Relaxed crystal structures

ScPd4Cd3 (I4/mmm), relaxed in r2SCAN:
{"group": "I4/mmm", "cell": {"a": 4.249, "c": 15.04}, "sites": [["Sc", "2a", 0, 0, 0], ["Pd", "8g", 0, 0.5, 0.1223], ["Cd", "2b", 0, 0, 0.5], ["Cd", "4e", 0, 0, 0.2523]]}

Pd5AlI2 (I4/mmm), relaxed in r2SCAN:
{"group": "I4/mmm", "cell": {"a": 4.075, "c": 20.468}, "sites": [["Al", "2a", 0, 0, 0], ["Pd", "2b", 0, 0, 0.5], ["Pd", "8g", 0, 0.5, 0.0842], ["I", "4e", 0, 0, 0.3243]]}

Ti2PdBi (I4/mmm), relaxed in r2SCAN:
{"group": "I4/mmm", "cell": {"a": 4.075, "c": 21.524}, "sites": [["Pd", "2a", 0, 0, 0], ["Pd", "2b", 0, 0, 0.5], ["Ti", "8g", 0, 0.5, 0.0875], ["Bi", "4e", 0, 0, 0.3167]]}

YPd5Bi2 (I4/mmm), relaxed in r2SCAN:
{"group": "I4/mmm", "cell": {"a": 4.038, "c": 21.108}, "sites": [["Y", "2a", 0, 0, 0], ["Pd", "2b", 0, 0, 0.5], ["Pd", "8g", 0, 0.5, 0.099], ["Bi", "4e", 0, 0, 0.3133]]}

YPd5Tl2 (I4/mmm), relaxed in r2SCAN:
{"group": "I4/mmm", "cell": {"a": 4.27, "c": 15.891}, "sites": [["Y", "2a", 0, 0, 0], ["Pd", "2b", 0, 0, 0.5], ["Pd", "8g", 0, 0.5, 0.1243], ["Tl", "4e", 0, 0, 0.2579]]}

Pd4HgZn2Bi (I4/mmm), relaxed in r2SCAN:
{"group": "I4/mmm", "cell": {"a": 4.356, "c": 14.052}, "sites": [["Bi", "2a", 0, 0, 0], ["Hg", "2b", 0, 0, 0.5], ["Pd", "8g", 0, 0.5, 0.1458], ["Zn", "4e", 0, 0, 0.2522]]}
